Relaxed structures: Fm-3m DyH2(111) on P63mc BeO(11-20)

7 cells of DyH2(111) on 4 of BeO(11-20), with [12-3] along [1-100]; the film is strained by +4.3% and −3.7% in the plane and +0.0% along its normal. The learned potential PET-MAD placed the film on the substrate, for up to three pairs of terminations. DFT then relaxed up to 6 Å on each side of the interface, with the rest of the substrate held and the rest of the film rigid, and the same atoms of each slab alone.

The interface (96 Be, 28 Dy, 56 H and 96 O atoms), relaxed in r2SCAN+rVV10:
276
Lattice="0 9.3139 0 -8.7324 -4.657 0 0 0 40.32" pbc="T T F"
O -8.159 -0.753 6.729
O -3.793 -0.753 6.729
O -5.976 0.756 6.729
O -1.61 0.756 6.729
O -8.159 3.904 6.729
O -3.793 3.904 6.729
O -5.976 5.413 6.729
O -1.61 5.413 6.729
Be -6.658 -0.605 6.91
Be -2.291 -0.605 6.91
Be -4.474 0.61 6.91
Be -0.107 0.61 6.91
Be -6.658 4.052 6.91
Be -2.291 4.052 6.91
Be -4.474 5.267 6.91
Be -0.107 5.266 6.91
O -8.194 -3.106 8.025
Be -6.546 -3.087 7.993
Be -8.73 -1.568 7.992
Be -4.364 -1.567 7.992
O -6.012 -1.548 8.024
O -8.194 1.551 8.025
Be -6.546 1.57 7.993
O -3.828 1.551 8.025
Be -2.18 1.57 7.993
Be -8.73 3.09 7.992
O -6.012 3.109 8.024
Be -4.364 3.09 7.992
O -1.646 3.108 8.024
O -3.828 6.208 8.025
Be -2.18 6.227 7.993
O -1.646 7.766 8.024
O -8.2 -0.78 9.382
Be -6.554 -0.771 9.398
O -3.833 -0.78 9.382
Be -2.188 -0.771 9.398
O -6.017 0.781 9.382
Be -4.371 0.772 9.398
O -1.651 0.781 9.382
Be -0.004 0.772 9.398
O -8.2 3.877 9.382
Be -6.554 3.886 9.398
O -3.833 3.877 9.382
Be -2.188 3.886 9.398
O -6.017 5.438 9.382
Be -4.371 5.429 9.398
O -1.651 5.438 9.382
Be -0.004 5.429 9.398
O -8.2 -3.105 10.72
Be -6.55 -3.105 10.72
O -6.017 -1.552 10.72
Be -4.366 -1.552 10.72
O -8.2 1.552 10.72
Be -6.55 1.552 10.72
O -3.833 1.552 10.72
Be -2.183 1.552 10.72
O -6.017 3.105 10.72
Be -4.366 3.105 10.72
O -1.65 3.105 10.72
Be 0 3.105 10.72
O -3.833 6.209 10.72
Be -2.183 6.209 10.72
O -1.65 7.762 10.72
Be 0 7.762 10.72
O -8.2 -0.776 12.064
Be -6.55 -0.776 12.064
O -3.833 -0.776 12.064
Be -2.183 -0.776 12.064
O -6.017 0.776 12.064
Be -4.366 0.776 12.064
O -1.65 0.776 12.064
Be 0 0.776 12.064
O -8.2 3.881 12.064
Be -6.55 3.881 12.064
O -3.833 3.881 12.064
Be -2.183 3.881 12.064
O -6.017 5.433 12.064
Be -4.366 5.433 12.064
O -1.65 5.433 12.064
Be 0 5.433 12.064
O -8.2 -3.105 13.408
Be -6.55 -3.105 13.408
O -6.017 -1.552 13.408
Be -4.366 -1.552 13.408
O -8.2 1.552 13.408
Be -6.55 1.552 13.408
O -3.833 1.552 13.408
Be -2.183 1.552 13.408
O -6.017 3.105 13.408
Be -4.366 3.105 13.408
O -1.65 3.105 13.408
Be 0 3.105 13.408
O -3.833 6.209 13.408
Be -2.183 6.209 13.408
O -1.65 7.762 13.408
Be 0 7.762 13.408
O -8.2 -0.776 14.753
Be -6.55 -0.776 14.753
O -3.833 -0.776 14.753
Be -2.183 -0.776 14.753
O -6.017 0.776 14.753
Be -4.366 0.776 14.753
O -1.65 0.776 14.753
Be 0 0.776 14.753
O -8.2 3.881 14.753
Be -6.55 3.881 14.753
O -3.833 3.881 14.753
Be -2.183 3.881 14.753
O -6.017 5.433 14.753
Be -4.366 5.433 14.753
O -1.65 5.433 14.753
Be 0 5.433 14.753
O -8.2 -3.105 16.097
Be -6.55 -3.105 16.097
O -6.017 -1.552 16.097
Be -4.366 -1.552 16.097
O -8.2 1.552 16.097
Be -6.55 1.552 16.097
O -3.833 1.552 16.097
Be -2.183 1.552 16.097
O -6.017 3.105 16.097
Be -4.366 3.105 16.097
O -1.65 3.105 16.097
Be 0 3.105 16.097
O -3.833 6.209 16.097
Be -2.183 6.209 16.097
O -1.65 7.762 16.097
Be 0 7.762 16.097
O -8.2 -0.779 17.443
Be -6.549 -0.779 17.449
O -3.834 -0.777 17.446
O -6.017 0.772 17.441
Be -4.369 0.774 17.445
O -1.652 0.773 17.445
Be -0.004 0.779 17.446
O -8.199 3.882 17.434
Be -6.545 3.878 17.442
O -3.833 3.882 17.433
Be -2.185 3.878 17.439
O -6.018 5.432 17.434
Be -4.367 5.435 17.445
O -1.648 5.433 17.433
Be 0 5.428 17.439
Be -2.189 -0.776 17.451
Be -0.002 7.76 18.749
O -8.21 -3.113 18.796
Be -6.552 -3.104 18.771
O -6.025 -1.553 18.788
Be -4.375 -1.554 18.792
O -8.196 1.549 18.778
Be -6.546 1.542 18.788
O -3.843 1.545 18.785
Be -2.199 1.546 18.786
O -6.015 3.095 18.778
Be -4.366 3.103 18.773
O -1.653 3.096 18.772
Be -0.008 3.094 18.781
O -3.829 6.213 18.781
Be -2.184 6.212 18.767
O -1.652 7.766 18.804
O -8.214 -0.794 20.145
Be -8.705 0.742 20.136
O -8.188 3.888 20.115
Be -6.521 3.886 20.139
O -3.815 3.898 20.096
Be -2.182 3.882 20.13
O -6.005 5.416 20.092
O -1.615 5.427 20.096
Be -6.57 -0.8 20.185
O -3.856 -0.78 20.161
Be -2.213 -0.771 20.194
O -6.03 0.761 20.151
Be -4.397 0.765 20.156
O -1.679 0.76 20.156
Be -0.034 0.776 20.169
Be -4.341 5.44 20.165
Be -0.072 7.602 21.189
Be -6.64 -3.153 21.341
Be -4.475 -1.645 21.414
O -8.137 1.589 21.431
O -3.887 1.567 21.446
Be -2.307 1.598 21.401
Be -6.525 1.661 21.425
Be -0.084 3.022 21.402
Be -4.366 3.093 21.381
O -1.669 3.06 21.413
O -5.962 3.157 21.448
Be -2.155 6.233 21.356
O -3.746 6.255 21.442
O -8.249 -3.127 21.501
O -6.076 -1.662 21.453
O -1.564 7.777 21.517
H -3.845 3.904 22.612
H -6.312 5.514 22.623
H -1.667 5.515 22.595
H -4.169 -1.151 22.758
H -8.499 -0.895 22.784
H -6.191 1.23 22.809
H -2.159 1.191 22.88
Dy -0.688 -0.02 23.691
Dy -4.318 0.643 23.742
Dy -8.196 1.123 23.745
Dy -1.948 3.334 23.719
Dy -6.861 -2.06 23.754
Dy -5.664 3.883 23.751
Dy -3.152 6.58 23.789
H -7.75 3.242 24.144
H -0.192 1.999 24.346
H -2.638 -0.692 24.381
H -6.422 -0.038 24.429
H -3.955 2.664 24.435
H -5.153 5.933 24.411
H -1.49 5.268 24.557
H -0.633 -0.043 25.849
H -6.859 -2.038 25.931
H -4.359 0.624 25.927
H -8.125 1.272 25.945
H -5.63 3.946 25.949
H -1.885 3.278 25.952
H -3.12 6.612 25.969
Dy -2.674 -0.656 26.638
Dy -6.406 0.004 26.636
Dy -0.186 2.001 26.609
Dy -3.934 2.661 26.649
Dy -7.682 3.331 26.588
Dy -5.16 5.994 26.638
Dy -1.437 5.312 26.669
H -4.715 -1.284 27.408
H -8.463 -0.631 27.405
H -2.222 1.381 27.401
H -5.99 2.051 27.402
H -3.489 4.699 27.415
H -7.226 5.36 27.396
H -0.979 7.374 27.403
H -2.672 -0.649 28.867
H -6.414 0.016 28.867
H -0.177 2.012 28.867
H -3.919 2.677 28.867
H -7.662 3.343 28.867
H -1.424 5.338 28.867
H -5.167 6.004 28.867
Dy -4.724 -1.276 29.617
Dy -8.467 -0.611 29.617
Dy -2.229 1.385 29.617
Dy -5.972 2.05 29.617
Dy -3.477 4.711 29.617
Dy -7.219 5.377 29.617
Dy -0.982 7.373 29.617
H -6.779 -1.9 30.392
H -0.541 0.096 30.392
H -4.284 0.761 30.392
H -8.026 1.426 30.392
H -1.789 3.422 30.392
H -5.531 4.087 30.392
H -3.036 6.748 30.392
H -4.715 -1.255 31.908
H -8.458 -0.59 31.908
H -2.221 1.406 31.908
H -5.963 2.072 31.908
H -3.468 4.733 31.908
H -7.21 5.398 31.908
H -0.973 7.394 31.908
Dy -6.761 -1.878 32.584
Dy -0.524 0.118 32.584
Dy -4.266 0.783 32.584
Dy -8.009 1.449 32.584
Dy -1.771 3.445 32.584
Dy -5.514 4.11 32.584
Dy -3.019 6.771 32.584
H -2.587 -0.516 33.519
H -6.33 0.15 33.519
H -0.092 2.146 33.519
H -3.835 2.811 33.519
H -7.577 3.476 33.519
H -1.34 5.472 33.519
H -5.082 6.137 33.519

The strained slab of Fm-3m DyH2(111) alone (28 Dy and 56 H atoms), relaxed in r2SCAN+rVV10:
84
Lattice="0 9.3139 0 -8.7324 -4.657 0 0 0 24" pbc="T T F"
H -4.844 -1.542 6.685
H -8.587 -0.876 6.685
H -2.349 1.12 6.685
H -6.092 1.785 6.685
H -3.597 4.446 6.685
H -7.34 5.111 6.685
H -1.102 7.107 6.685
Dy -6.905 -2.179 7.633
Dy -0.668 -0.183 7.633
Dy -4.41 0.483 7.633
Dy -8.153 1.148 7.633
Dy -1.916 3.144 7.633
Dy -5.658 3.809 7.633
Dy -3.163 6.47 7.633
H -2.717 -0.795 8.248
H -6.459 -0.129 8.248
H -0.222 1.867 8.248
H -3.964 2.532 8.248
H -7.707 3.197 8.248
H -1.469 5.193 8.248
H -5.212 5.858 8.248
H -6.883 -2.136 9.777
H -0.645 -0.14 9.777
H -4.388 0.525 9.777
H -8.13 1.191 9.777
H -1.893 3.186 9.777
H -5.635 3.852 9.777
H -3.14 6.513 9.777
Dy -2.696 -0.755 10.509
Dy -6.439 -0.09 10.509
Dy -0.201 1.906 10.509
Dy -3.944 2.571 10.509
Dy -7.686 3.237 10.509
Dy -1.449 5.232 10.509
Dy -5.191 5.898 10.509
H -4.743 -1.375 11.28
H -8.486 -0.71 11.28
H -2.248 1.286 11.28
H -5.991 1.951 11.28
H -3.496 4.612 11.28
H -7.238 5.277 11.28
H -1.001 7.273 11.28
H -2.687 -0.739 12.742
H -6.429 -0.074 12.742
H -0.192 1.922 12.742
H -3.934 2.587 12.742
H -7.676 3.252 12.742
H -1.439 5.248 12.742
H -5.181 5.913 12.742
Dy -4.739 -1.367 13.492
Dy -8.482 -0.701 13.492
Dy -2.244 1.294 13.492
Dy -5.987 1.96 13.492
Dy -3.492 4.621 13.492
Dy -7.234 5.286 13.492
Dy -0.997 7.282 13.492
H -6.794 -1.991 14.267
H -0.556 0.005 14.267
H -4.299 0.671 14.267
H -8.041 1.336 14.267
H -1.804 3.332 14.267
H -5.546 3.997 14.267
H -3.051 6.658 14.267
H -4.73 -1.345 15.782
H -8.473 -0.68 15.782
H -2.235 1.316 15.782
H -5.978 1.981 15.782
H -3.483 4.642 15.782
H -7.225 5.307 15.782
H -0.988 7.303 15.782
Dy -6.776 -1.968 16.459
Dy -0.539 0.028 16.459
Dy -4.281 0.693 16.459
Dy -8.024 1.358 16.459
Dy -1.786 3.354 16.459
Dy -5.529 4.019 16.459
Dy -3.034 6.68 16.459
H -2.602 -0.606 17.394
H -6.344 0.059 17.394
H -0.107 2.055 17.394
H -3.85 2.72 17.394
H -7.592 3.386 17.394
H -1.355 5.381 17.394
H -5.097 6.047 17.394
